Relaxed crystal structures

EuCuSn2 (Cmcm), relaxed in r2SCAN:
{"group": "Cmcm", "cell": {"a": 4.504, "b": 19.182, "c": 4.523}, "sites": [["Eu", "4c", 0, 0.108, 0.25], ["Cu", "4c", 0, 0.3249, 0.25], ["Sn", "4c", 0, 0.4567, 0.25], ["Sn", "4c", 0, 0.7491, 0.25]]}

EuPtSi2 (Cmcm), relaxed in r2SCAN:
{"group": "Cmcm", "cell": {"a": 4.321, "b": 16.95, "c": 4.179}, "sites": [["Eu", "4c", 0, 0.1048, 0.25], ["Pt", "4c", 0, 0.3207, 0.25], ["Si", "4c", 0, 0.4622, 0.25], ["Si", "4c", 0, 0.7513, 0.25]]}

EuPtAl2 (Cmcm), relaxed in r2SCAN:
{"group": "Cmcm", "cell": {"a": 4.205, "b": 11.115, "c": 7.208}, "sites": [["Eu", "4c", 0, 0.4471, 0.25], ["Pt", "4c", 0, 0.7187, 0.25], ["Al", "8f", 0, 0.1712, 0.058]]}

EuIrGe2 (Cmcm), relaxed in r2SCAN:
{"group": "Cmcm", "cell": {"a": 4.097, "b": 11.269, "c": 6.945}, "sites": [["Eu", "4c", 0, 0.4358, 0.25], ["Ir", "4c", 0, 0.7092, 0.25], ["Ge", "8f", 0, 0.1591, 0.0483]]}

EuPdSn2 (Cmcm), relaxed in r2SCAN:
{"group": "Cmcm", "cell": {"a": 4.478, "b": 11.653, "c": 7.413}, "sites": [["Eu", "4c", 0, 0.4325, 0.25], ["Pd", "4c", 0, 0.7027, 0.25], ["Sn", "8f", 0, 0.1464, 0.0459]]}

EuRhSn2 (Cmcm), relaxed in r2SCAN:
{"group": "Cmcm", "cell": {"a": 4.401, "b": 11.31, "c": 7.466}, "sites": [["Eu", "4c", 0, 0.4373, 0.25], ["Rh", "4c", 0, 0.7101, 0.25], ["Sn", "8f", 0, 0.1503, 0.0483]]}
